Relaxed point defects in BaSr2O3 (P-3m1)

Each is one defect in a periodic cell, named by the atoms that it adds and removes. Nearby atoms may have rearranged, and its site needn't be the most stable one. Unless it was free, the lattice is the bulk crystal's, which may come from another functional.

Cl in place of one O atom (Ba9ClO26Sr18, charge +1), relaxed in r2SCAN:
54
Lattice="-11.1941 0 0 -5.5971 -9.6944 0 -5.5971 3.2315 9.1947" pbc="T T T"
Ba -9.344 -9.669 0.001
Ba -11.189 -0.002 0.051
O -5.589 -5.354 1.644
O -7.428 -2.172 1.644
O -3.756 -2.174 1.643
O -14.914 -8.611 1.693
O -11.191 -8.621 1.678
O -7.465 -8.614 1.69
O -13.059 -5.383 1.678
O -9.322 -5.384 1.677
O -11.192 -2.164 1.695
Sr -16.789 -7.352 3.022
Sr -13.221 -1.171 3.02
Sr -9.161 -1.174 3.018
Sr -13.056 -7.541 3.139
Sr -9.322 -7.542 3.136
Sr -14.925 -4.306 3.134
Sr -11.188 -4.309 3.141
Sr -7.456 -4.309 3.13
Sr -5.592 -1.081 3.129
O -18.652 -6.466 4.594
O -14.924 -6.467 4.593
O -11.189 -6.467 4.608
O -13.055 -3.228 4.593
O -9.321 -3.229 4.594
O -5.595 -3.23 4.575
O -14.92 -0.002 4.594
Cl -11.19 -0.002 4.594
O -7.459 -0.003 4.591
Sr -16.788 -5.384 6.049
Sr -14.923 -2.159 6.049
Sr -13.05 -5.39 6.05
Sr -9.329 -5.389 6.053
Sr -7.457 -2.155 6.052
Sr -5.594 1.078 6.055
Sr -11.19 -2.348 6.164
Sr -13.221 1.17 6.167
Sr -9.157 1.167 6.166
O -18.659 -4.315 7.51
O -14.914 -4.316 7.51
O -11.192 -4.345 7.545
O -16.784 -1.074 7.512
O -13.062 -1.084 7.492
O -9.319 -1.083 7.494
O -14.951 2.171 7.543
O -11.188 2.161 7.488
O -7.43 2.173 7.543
Ba -11.191 -0.001 9.137
Ba -18.634 -6.437 9.193
Ba -20.484 -3.232 9.19
Ba -16.788 -3.235 9.19
Ba -13.089 -3.23 9.193
Ba -18.638 -0.031 9.188
Ba -14.935 -0.029 9.191
